Relaxed point defects in Sc6IrO12 (R-3)

Each is one defect in a periodic cell, named by the atoms that it adds and removes. Nearby atoms may have rearranged, and its site needn't be the most stable one. Unless it was free, the lattice is the bulk crystal's, which may come from another functional.

One interstitial C atom (CIr6O72Sc36), relaxed in r2SCAN with the lattice free:
115
Lattice="-9.2369 -0.0396 -0.0462 4.5404 -8.031 -8.7228 18.5091 -5.2833 11.7494" pbc="T T T"
O 2.806 -7.953 -7.597
O -1.136 -6.656 -6.873
Sc -0.873 -8.605 -6.03
Sc -3.284 -6.288 -5.699
Sc 2.543 -7.71 -5.555
O 3.809 -6.253 -5.282
O 3.489 -9.586 -5.207
O 6.521 -8.189 -5.246
O 0.592 -7.147 -5.005
O -1.627 -5.143 -4.84
O -5.669 -3.968 -4.02
O 8.564 -9.204 -3.902
O 5.718 -6.475 -3.464
O 5.382 -9.746 -3.395
O 2.731 -7.8 -3.409
Sc 6.729 -8.248 -3.079
Sc 3.775 -5.97 -3.127
Sc 3.328 -9.692 -2.967
Ir 9.14 -10.669 -2.808
Sc -2.156 -5.092 -2.777
Sc 1.307 -3.614 -2.768
Sc 0.802 -7.348 -2.726
O 8.09 -6.853 -2.359
O 1.834 -5.549 -2.413
O -0.777 -3.633 -2.414
O -4.058 -4.274 -2.056
O -6.222 -2.51 -1.921
O 7.54 -10.483 -1.822
O 10.11 -9.342 -1.808
O 6.205 -8.212 -0.981
O 3.961 -6.429 -1.008
O 12.787 -9.356 -0.926
O -1.217 -1.443 -0.893
O 1.111 -3.761 -0.561
O 9.954 -7.038 -0.506
O 7.247 -5.096 -0.53
Sc -0.804 -3.432 -0.302
Sc 2.086 -5.607 -0.247
Sc 13.003 -11.336 -0.121
Sc 7.879 -7.052 -0.149
Sc 5.19 -5.013 -0.081
Sc -3.225 -0.806 -0.06
Ir 4.583 -8.067 0.045
Ir -0.047 -0.058 0.051
Sc 2.48 -2.295 0.214
Sc 7.024 -10.428 0.29
Sc 10.51 -8.91 0.265
O -3.381 -2.959 0.323
O 17.266 -12.225 0.637
O 11.073 -10.84 0.591
O 8.422 -8.947 0.562
O 3.442 -4.229 0.606
O -5.284 -0.903 0.553
O 14.402 -9.633 1.093
O 12.215 -7.782 1.067
O 5.58 -6.692 1.083
O 0.635 -1.523 1.089
C 5.626 -2.911 1.615
O 1.616 -5.635 1.835
O -0.738 -3.943 1.789
O 13.095 -11.95 1.993
O 8.092 -6.695 1.976
O -3.491 -1.862 2.245
O 5.482 -4.025 2.253
O 19.197 -12.322 2.436
O 16.568 -10.441 2.446
O 10.344 -9.046 2.41
O 2.808 -2.386 2.364
Sc 11.327 -10.866 2.715
Sc 8.365 -8.712 2.724
Sc 3.02 -4.364 2.747
Sc 17.016 -12.395 2.813
Ir 9.225 -5.373 2.913
Sc 11.734 -7.657 3.15
Sc 5.997 -6.409 3.124
Sc 14.658 -10.032 3.207
Sc 0.963 -1.912 3.179
Sc 7.228 -3.223 3.336
O 3.9 -6.155 3.386
O 12.713 -9.509 3.482
O 15.697 -8.221 3.543
O 1.102 -3.984 3.805
O 14.88 -12.046 3.963
O 9.878 -6.757 3.994
O 7.532 -5.122 3.989
O 20.09 -10.831 4.846
O 3.665 -3.93 4.82
O 17.89 -9.021 4.904
O 6.314 -2.855 5.027
O 11.988 -7.738 5.263
O 5.748 -6.483 5.313
O 14.609 -9.723 5.36
Sc 12.491 -9.68 5.634
Sc 13.033 -5.962 5.612
Sc 16.026 -8.266 5.683
Ir 18.491 -10.652 5.862
Sc 10.056 -7.354 6.095
Sc 10.566 -3.611 6.078
Sc 7.09 -5.072 6.153
O 8.108 -6.857 6.441
O 11.137 -5.518 6.392
O 8.516 -3.598 6.368
O 19.561 -9.313 6.895
O 5.213 -4.168 6.924
O 13.194 -6.507 7.714
O 15.487 -8.191 7.763
O 10.389 -3.793 8.239
O 10 -7.055 8.257
O 7.371 -5.099 8.265
Sc 17.148 -7.009 8.633
Sc 11.374 -5.58 8.579
Ir 13.846 -7.967 8.73
Sc 14.701 -4.525 9.033
O 14.861 -6.629 9.734
O 10.914 -5.631 10.729

One interstitial F atom (FIr6O72Sc36, net moment 1 μB), relaxed in r2SCAN with the lattice free:
115
Lattice="-9.2004 -0.0168 -0.025 4.5618 -8.0627 -8.6982 18.4224 -5.3758 11.691" pbc="T T T"
O 2.921 -7.972 -7.621
O -1.073 -6.718 -6.78
Sc -0.956 -8.776 -6.069
Sc -3.231 -6.327 -5.654
Sc 2.584 -7.847 -5.53
O 6.398 -8.305 -5.301
O 3.83 -6.309 -5.284
O 0.592 -7.857 -4.806
O -1.639 -5.06 -4.824
O 0.771 -6.444 -4.56
O 8.309 -9.537 -3.995
O -5.608 -3.998 -3.986
O 5.762 -6.519 -3.483
O 5.321 -9.87 -3.433
O 2.85 -7.849 -3.383
Sc 3.213 -9.843 -3.092
Sc 6.672 -8.375 -3.146
Sc 3.824 -6.025 -3.122
Sc -2.087 -5.177 -2.711
Sc 1.324 -3.623 -2.725
Sc 0.927 -7.379 -2.609
O 8.117 -7.025 -2.394
O -0.776 -3.64 -2.408
O 1.945 -5.547 -2.329
O -3.962 -4.253 -1.96
O 10.167 -9.461 -1.944
O -6.191 -2.497 -1.909
O 7.578 -10.659 -1.809
O 6.179 -8.315 -1.071
O 12.747 -9.375 -0.972
O 4.011 -6.557 -0.999
O -1.042 -1.331 -1.014
O 7.342 -5.23 -0.57
O 1.124 -3.813 -0.561
O 10.001 -7.148 -0.507
Sc -0.84 -3.416 -0.284
Sc 12.937 -11.458 -0.182
Sc 7.88 -7.173 -0.24
Sc 2.15 -5.63 -0.244
Ir 4.599 -8.107 0.004
Ir -0.014 -0.029 0.006
Sc -3.217 -1.041 0.075
Sc 10.516 -9.045 0.22
Sc 5.433 -4.763 0.185
Sc 2.473 -2.429 0.212
Sc 7.063 -10.562 0.266
O 8.413 -9.042 0.515
O 3.497 -4.249 0.515
O -2.707 -2.981 0.51
O -5.318 -0.975 0.528
O 11.039 -10.982 0.563
O 14.416 -9.615 1.046
O 5.646 -6.829 1.002
O 0.63 -1.515 1.032
O 12.22 -7.883 1.078
O -0.559 -3.912 1.824
O 13.113 -11.991 1.939
O 8.244 -6.706 1.882
O 1.637 -5.626 1.851
O 5.368 -4.516 2.33
O 2.69 -2.541 2.331
F -3.503 -1.437 2.292
O 19.187 -12.559 2.429
O 16.512 -10.593 2.415
O 10.305 -9.196 2.359
Sc 11.286 -11.026 2.697
Sc 8.328 -8.789 2.66
Sc 3.3 -4.463 2.671
Sc 6.845 -3.21 2.719
Sc 17.109 -12.518 2.788
Ir 9.236 -5.411 2.904
Sc 5.898 -6.377 3.12
Sc 0.829 -2.076 3.133
Sc 14.616 -10.102 3.165
Sc 11.673 -7.824 3.164
O 6.433 -8.306 3.402
O 3.833 -6.357 3.411
O -1.156 -1.639 3.434
O 12.663 -9.65 3.464
O 7.577 -5.113 3.886
O 0.996 -4.119 3.925
O 14.735 -12.166 3.982
O 9.85 -6.856 3.97
O 17.732 -9.154 4.736
O 19.976 -10.93 4.81
O 3.635 -4.119 4.786
O 6.189 -2.952 4.755
O 5.744 -6.532 5.244
O 14.573 -9.838 5.289
O 11.943 -7.872 5.277
Sc 12.473 -9.821 5.605
Sc 15.954 -8.349 5.58
Sc 12.982 -6.093 5.596
Ir 18.391 -10.619 5.838
Ir 4.578 -2.766 5.793
Sc 10.042 -7.36 6.072
Sc 7.07 -5.127 6.056
Sc 10.512 -3.664 6.071
O 8.084 -6.929 6.371
O 11.104 -5.588 6.393
O 8.427 -3.634 6.377
O 19.419 -9.292 6.844
O 5.268 -4.232 6.862
O 15.397 -8.25 7.671
O 13.187 -6.58 7.714
O 9.97 -7.121 8.245
O 7.348 -5.197 8.206
O 10.324 -3.859 8.22
Sc 17.09 -7.12 8.535
Sc 11.351 -5.668 8.526
Ir 13.82 -8.095 8.716
Sc 14.657 -4.718 8.978
O 12.705 -4.293 9.321
O 14.845 -6.802 9.748
O 10.819 -5.62 10.649
